Relaxed surfaces of K4IrCuSn9 (Fmm2)

Miller indices refer to the conventional cell with roughly a = 15.4 Å, b = 15.6 Å, c = 8.5 Å. A slab's termination, or an adsorbate's site, needn't be the most stable one. Unless it was free, the lattice is the bulk crystal's, which may come from another functional.

A (010) slab (2 Cu, 2 Ir, 8 K and 18 Sn atoms), relaxed in r2SCAN+rVV10:
30
Lattice="8.4562 0 0 -4.2281 7.7107 0 0 0 27.9697" pbc="T T F"
Sn 5.929 0 7.843
K 0.018 2.683 7.869
K 4.246 5.028 7.869
Sn 3.361 1.54 7.99
Sn -0.867 6.171 7.99
Sn 1.568 0 10.116
Ir 4.23 0 10.073
Sn 5.665 2.267 10.059
Sn 1.437 5.444 10.059
Cu 7.328 0 10.178
Sn 3.382 1.684 12.01
Sn -0.847 6.027 12.01
Sn 5.825 0 12.403
K -0.014 2.469 12.456
K 4.214 5.241 12.456
K 4.214 2.469 15.513
K -0.014 5.241 15.513
Sn 1.597 0 15.567
Sn -0.847 1.684 15.96
Sn 3.382 6.027 15.96
Cu 3.1 0 17.792
Ir 0.002 0 17.897
Sn 5.796 0 17.854
Sn 1.437 2.267 17.911
Sn -2.791 5.444 17.911
Sn 7.589 1.54 19.98
Sn 3.361 6.171 19.98
Sn 1.701 0 20.127
K 4.246 2.683 20.1
K 0.018 5.028 20.1

A (111) slab (2 Cu, 2 Ir, 8 K and 18 Sn atoms), relaxed in r2SCAN+rVV10 with the first 11 atoms held:
30
Lattice="8.7938 0 0 2.0329 8.6286 0 0 0 28.7471" pbc="T T F"
Sn 8.588 0.199 11.913
K 4.552 3.879 12.288
Sn 10.1 6.023 13.154
Sn 8 8.485 13.319
Cu 7.314 5.876 13.464
K 4.552 8.049 14.272
K 8.971 2.838 14.475
Sn 3.72 2.699 15.487
Sn 6.007 4.852 15.615
K 8.971 7.008 16.46
Sn 6.555 2.031 16.891
K 4.42 6.272 8.04
Sn 7.901 5.95 8.717
Sn 10.056 8.13 8.926
K 2.013 1.767 9.693
Sn 1.845 5.3 10.191
Sn 5.699 0.856 10.413
Ir 8.797 7.059 11.048
Sn 6.124 6.96 11.175
Sn 8.006 4.381 11.32
Sn 3.685 6.226 17.193
Ir 4.692 3.79 17.739
Sn 1.961 3.739 17.754
Sn 3.964 1 17.986
Sn 6.543 5.55 18.598
K 0.559 0.535 19.141
Cu 3.305 2.76 19.771
Sn 5.974 2.711 19.891
Sn 3.915 5.269 20.044
K 9.116 4.535 20.853

A (001) slab (3 Cu, 3 Ir, 12 K and 27 Sn atoms), relaxed in r2SCAN+rVV10 with the first 17 atoms held:
45
Lattice="10.9618 0 0 0.1144 10.9612 0 0 0 29.7559" pbc="T T F"
Sn 1.631 1.614 12.092
Sn 9.446 9.348 12.092
Cu 0 0 13.52
Sn 5.254 2.925 13.818
Sn 2.98 5.223 13.818
Sn 8.096 5.738 13.818
Sn 5.822 8.036 13.818
K 7.548 0.167 14.668
K 10.831 3.415 14.668
Ir 5.538 5.481 14.676
K 0.245 7.546 14.668
K 3.528 10.795 14.668
Sn 7.141 3.861 16.107
Sn 3.935 7.1 16.107
Sn 0 0 16.236
Sn 3.907 3.867 16.32
Sn 7.169 7.094 16.32
Sn 0 0 7.747
Sn 2.523 0.202 9.544
Sn 0.228 2.521 9.544
Sn 10.848 8.44 9.544
Sn 8.553 10.759 9.544
K 5.599 2.041 10.35
K 8.977 5.383 10.35
K 2.099 5.578 10.35
K 5.477 8.92 10.35
Ir 0 0 10.497
Sn 9.349 1.629 11.899
Sn 1.727 9.332 11.899
Sn 5.538 5.481 12.025
Cu 5.538 5.481 17.446
Sn 2.537 0.178 18.069
Sn 0.205 2.535 18.069
Sn 10.872 8.427 18.069
Sn 8.54 10.783 18.069
Ir 0 0 18.935
K 5.612 2.125 19.093
K 8.893 5.372 19.093
K 2.183 5.589 19.093
K 5.465 8.836 19.093
Sn 9.325 1.654 20.415
Sn 1.751 9.308 20.415
Sn 1.676 1.659 20.567
Sn 9.4 9.302 20.567
Cu 0 0 21.631

A (151) slab (4 Cu, 4 Ir, 16 K and 36 Sn atoms), relaxed in r2SCAN+rVV10 with the first 30 atoms held:
60
Lattice="8.7938 0 0 1.3707 20.1075 0 0 0 29.7086" pbc="T T F"
K 8.618 6.66 11.925
Sn 9.958 17.436 12.069
Sn 5.345 12.005 12.183
K 4.243 4.426 12.864
Sn 7.338 16.245 12.889
Ir 4.063 9.849 13.089
Sn 1.377 9.702 13.151
K 3.89 15.284 13.309
Sn 7.786 3.649 13.526
Sn 5.372 7.682 14
Sn 1.827 2.216 14.129
Cu 2.586 7.366 14.133
K 8.308 13.051 14.248
Sn 3.058 12.034 14.34
Sn 8 0.796 14.406
K 5.923 19.932 14.798
Sn 5.893 10.601 14.942
Sn 1.279 5.17 15.056
K 1.547 17.698 15.737
Sn 3.272 9.409 15.763
Sn 6.105 2.867 16.024
Ir 8.791 3.014 15.962
K 8.618 8.449 16.182
Sn 5.091 16.921 16.399
Sn 1.306 0.847 16.873
Cu 7.314 0.531 17.006
Sn 7.926 15.488 17.002
K 4.243 6.215 17.121
Sn 7.786 5.199 17.213
Sn 5.305 14.068 17.279
Sn 6.944 17.449 7.914
Sn 1.131 16.041 8.435
Sn 7.33 14.531 8.661
K 3.762 13.679 8.9
Sn 9.207 18.882 9.34
K 8.393 11.299 9.954
Sn 5.377 16.463 10.344
Ir 8.063 16.631 10.325
K 3.647 19.639 10.399
Sn 3.113 10.462 10.603
Sn 9.478 14.497 11.122
Sn 5.87 9.046 11.206
Cu 6.707 14.2 11.264
Sn 7.03 18.885 11.448
Sn 3.273 7.638 11.548
K 1.837 13.181 17.616
Sn 1.77 3.817 17.862
Sn 7.378 18.427 17.879
K 5.399 10.868 18.524
Sn 7.974 2.548 18.611
K 4.412 1.652 18.919
Ir 6.117 16.246 18.856
Sn 3.427 16.312 18.939
Cu 4.679 14.133 19.746
Sn 7.4 14.039 19.769
K 1.719 19.468 19.971
Sn 5.268 18.456 20.2
Sn 8.024 16.999 20.614
Sn 5.417 15.786 21.593
K 1.788 14.789 21.728

A (151) slab (6 Cu, 6 Ir, 24 K and 54 Sn atoms), relaxed in r2SCAN+rVV10 with the first 31 atoms held:
90
Lattice="8.7938 0 0 1.3707 20.1075 0 0 0 35.4548" pbc="T T F"
K 5.923 19.932 14.798
Sn 5.893 10.601 14.942
Sn 1.279 5.17 15.056
K 1.547 17.698 15.737
Sn 3.272 9.409 15.763
Sn 6.105 2.867 16.024
Ir 8.791 3.014 15.962
K 8.618 8.449 16.182
Sn 5.091 16.921 16.399
Sn 1.306 0.847 16.873
Cu 7.314 0.531 17.006
Sn 7.926 15.488 17.002
K 4.243 6.215 17.121
Sn 7.786 5.199 17.213
Sn 5.305 14.068 17.279
K 1.857 13.096 17.671
Sn 1.827 3.766 17.815
Sn 7.378 18.442 17.929
Sn 8 2.574 18.636
K 6.275 10.863 18.61
Ir 6.095 16.286 18.835
Sn 3.409 16.139 18.897
K 4.552 1.614 19.055
Sn 1.025 10.086 19.272
Sn 7.405 14.119 19.746
Sn 3.86 8.653 19.875
Cu 4.618 13.803 19.879
K 1.547 19.488 19.994
Sn 5.091 18.471 20.086
Sn 1.239 7.233 20.152
K 6.585 6.261 20.544
Sn 6.61 17.539 8.138
Sn 9.538 16.011 8.551
Sn 6.948 14.55 8.775
K 3.458 13.673 8.96
Sn 8.953 18.773 9.584
K 8.334 11.281 9.999
Sn 4.967 16.494 10.48
Ir 7.666 16.516 10.527
Sn 3.07 10.502 10.608
Sn 5.807 9.149 11.161
Sn 9.229 14.46 11.206
K 3.113 19.976 11.162
Sn 6.585 18.866 11.409
Cu 6.483 14.296 11.488
Sn 3.243 7.661 11.578
K 8.449 6.773 11.945
Sn 9.672 17.301 12.171
Sn 5.251 12.094 12.255
K 4.385 4.391 12.934
Sn 1.352 9.695 13.122
Ir 4.032 9.886 13.097
Sn 7.017 16.396 13.177
K 3.614 15.26 13.438
Sn 7.863 3.598 13.466
Sn 5.364 7.719 13.95
Sn 1.82 2.221 14.102
Cu 2.563 7.374 14.182
K 8.231 13.089 14.301
Sn 7.999 0.774 14.424
Sn 2.949 12.009 14.371
Sn 7.879 17.098 20.704
Sn 3.331 11.601 20.787
K 2.259 4.066 21.378
Sn 5.272 15.801 21.515
Ir 2.043 9.469 21.728
K 1.717 14.779 21.658
Sn 8.173 9.311 21.788
Sn 5.771 3.308 22.196
Sn 3.359 7.325 22.627
Sn 6.2 0.414 22.689
Cu 0.582 6.916 22.7
K 6.405 12.437 22.727
Sn 8.868 1.792 22.914
Sn 1.112 11.634 23.118
K 4.029 19.455 23.342
Sn 8.118 4.735 23.608
Sn 3.787 10.284 23.675
K 7.525 17.298 24.238
Sn 1.208 8.918 24.373
Ir 6.864 2.521 24.529
Sn 4.135 2.58 24.611
K 6.448 8.029 24.668
Cu 5.427 0.365 25.136
Sn 8.11 0.265 25.441
K 2.42 5.705 25.677
Sn 5.985 4.686 25.944
Sn 8.694 3.254 26.386
Sn 6.082 1.919 27.186
K 2.505 1.005 27.344

A (131) slab (3 Cu, 3 Ir, 12 K and 27 Sn atoms), relaxed in r2SCAN+rVV10 with the first 22 atoms held:
45
Lattice="8.7938 0 0 -2.6951 13.5796 0 0 0 29.9033" pbc="T T F"
Sn 5.893 11.665 11.947
Sn 7.786 4.571 12.034
Sn 1.827 3.298 12.926
Sn 3.272 10.674 13.001
Sn 1.279 6.381 13.207
Sn 8 1.969 13.498
K -0.176 9.825 13.615
K 4.552 1.102 14.087
Ir -0.003 4.466 14.55
Sn 6.105 4.335 14.641
K 4.243 7.84 15.005
Sn -1.008 6.866 15.309
K -2.518 12.697 15.477
Sn 1.306 2.541 15.898
Cu 7.314 2.26 16.095
Sn 1.827 5.593 16.201
Sn 1.025 12.078 16.289
Sn 3.86 10.805 17.181
Sn -0.794 4.601 17.256
Sn 6.007 0.309 17.462
Sn 1.239 9.476 17.752
K 4.552 3.752 17.869
Sn 2.987 10.747 7.862
K -0.33 12.496 8.416
Sn 5.877 9.661 8.685
Sn 3.361 8.059 9.24
Sn 5.032 12.665 9.168
K -0.364 7.237 9.61
Sn 1.314 10.148 10.425
Ir 3.982 10.495 10.421
Sn 2.641 12.83 10.95
K 4.324 5.14 11.17
Sn 5.441 8.592 11.636
Cu 2.689 8.309 11.909
K 6.564 8.657 18.262
Ir 2.054 11.949 18.845
Sn -0.632 11.993 18.897
K 0.336 1.622 19.154
K 1.313 6.598 19.635
Sn 3.876 0.799 19.725
Cu 0.625 10.041 20.152
Sn 3.337 9.978 20.189
Sn 3.92 13.071 20.455
Sn 1.333 12.04 21.622
K 6.503 11.106 21.926

A (113) slab (4 Cu, 4 Ir, 16 K and 36 Sn atoms), relaxed in r2SCAN+rVV10 with the first 30 atoms held:
60
Lattice="10.9618 0 0 5.3094 16.9768 0 0 0 29.3086" pbc="T T F"
Sn 1.603 2.263 12.153
Sn 13.406 11.632 12.198
Sn 8.289 12.13 12.327
Sn 9.331 2.205 12.358
K 5.555 9.669 12.572
Sn 10.563 14.356 12.899
Ir 10.847 11.667 13.094
Sn 5.424 5.971 13.24
Cu 10.962 0.286 13.339
K 5.178 13.669 13.601
Sn 9.245 9.742 14.077
Sn 12.478 9.695 14.284
Sn 5.708 3.045 14.356
K 12.858 16.816 14.41
K 3.414 0.162 14.493
Sn 7.982 5.271 14.928
Sn 12.45 12.879 14.883
Sn 2.865 5.769 15.056
Sn 9.217 12.821 15.088
K 11.093 3.308 15.302
Sn 5.14 7.995 15.629
Ir 5.424 5.306 15.824
Sn 5.309 16.587 15.97
Cu 10.847 10.902 16.069
K 10.716 7.309 16.331
Sn 3.821 3.381 16.807
Sn 7.054 3.334 17.014
K 7.434 10.455 17.14
Sn 5.593 13.661 17.086
K 14.261 10.777 17.223
Sn 10.92 1.621 7.747
Sn 5.393 15.74 8.916
Sn 2.472 1.029 9.421
K 10.956 15.794 9.4
Sn 8.405 1.387 9.539
Sn 10.719 3.695 10.051
Ir 10.922 1.051 10.445
Sn 10.833 12.319 10.496
K 5.332 2.817 10.773
Sn 14.612 16.091 11.423
K 1.985 6.152 11.53
Sn 6.907 16.065 11.538
K 8.83 6.311 11.555
Sn 11.02 9.43 11.565
Sn 7.057 6.555 17.633
Sn 7.848 15.867 17.695
Sn 3.759 6.529 17.843
Sn 13.77 16.192 17.787
K 10.93 13.653 18.231
Sn 10.804 1.526 18.413
Cu 5.419 4.656 18.472
Ir 5.329 15.848 18.619
K 5.369 0.749 19.004
Sn 14.672 13.844 19.595
Sn 7.006 13.819 19.768
K 2.386 3.601 19.988
K 8.418 3.62 20.17
Sn 1.669 0.033 20.481
Sn 9.292 0.024 20.601
Cu 5.306 15.133 21.221

A (121) slab (4 Cu, 4 Ir, 16 K and 36 Sn atoms), relaxed in r2SCAN+rVV10 with the first 30 atoms held:
60
Lattice="8.7938 0 0 -0.6622 21.5114 0 0 0 29.4985" pbc="T T F"
K 6.275 13.893 12.233
Cu 4.618 17.095 12.218
Sn 8 2.985 12.415
K 4.243 9.038 12.731
Sn 5.305 19.62 12.892
Ir -0.003 5.64 12.952
Sn 6.105 5.53 13.068
K 4.552 2.251 13.164
Sn 7.786 8.143 13.222
Sn 1.025 13.446 13.151
K 1.857 18.908 13.662
Sn 3.312 15.453 13.943
Sn 1.827 7.072 14.348
Sn 3.86 12.375 14.277
Sn 1.306 4.02 14.655
K 0.177 0.581 14.919
Cu 7.314 3.783 14.903
Sn 1.239 11.185 15.101
K 6.275 17.238 15.417
Sn 8 6.308 15.578
Ir 2.03 13.84 15.638
Sn 3.72 0.135 15.837
K 6.585 10.451 15.849
Sn 8.137 13.73 15.753
Sn 1.025 16.343 15.908
K 4.552 5.597 16.347
Sn 6.007 2.141 16.629
Sn 3.86 15.271 17.034
Sn 5.893 20.575 16.963
Sn 3.339 12.22 17.341
Sn 4.84 18.665 7.852
Sn 7.081 20.53 8.695
Sn 7.806 17.585 8.877
K 1.848 0.988 9.665
Sn 5.227 16.231 9.653
K 1.643 15.515 10.153
Sn 7.752 5.267 10.433
Sn 3.175 18.649 10.413
Ir 5.895 18.763 10.444
Sn 4.686 21.227 10.372
Sn 1.259 7.225 11.203
Sn 1.847 4.2 11.589
Sn 7.971 20.077 11.599
Sn 7.408 17.138 11.963
Cu 0.676 12.157 17.412
K 1.32 8.686 17.493
Sn 3.275 19.252 17.564
K 0.311 3.73 18.014
Ir 4.714 0.424 18.342
Sn 1.244 14.518 18.306
Sn 2.026 0.494 18.367
K -0.232 18.652 18.482
Sn 3.853 2.98 18.771
K 6.491 13.386 18.813
Sn 6.556 1.838 19.734
Cu 2.62 20.229 19.841
Sn 5.321 20.233 20.019
K 3.396 16.958 20.21
Sn 3.953 0.948 21.035
K 0.366 0.191 21.503
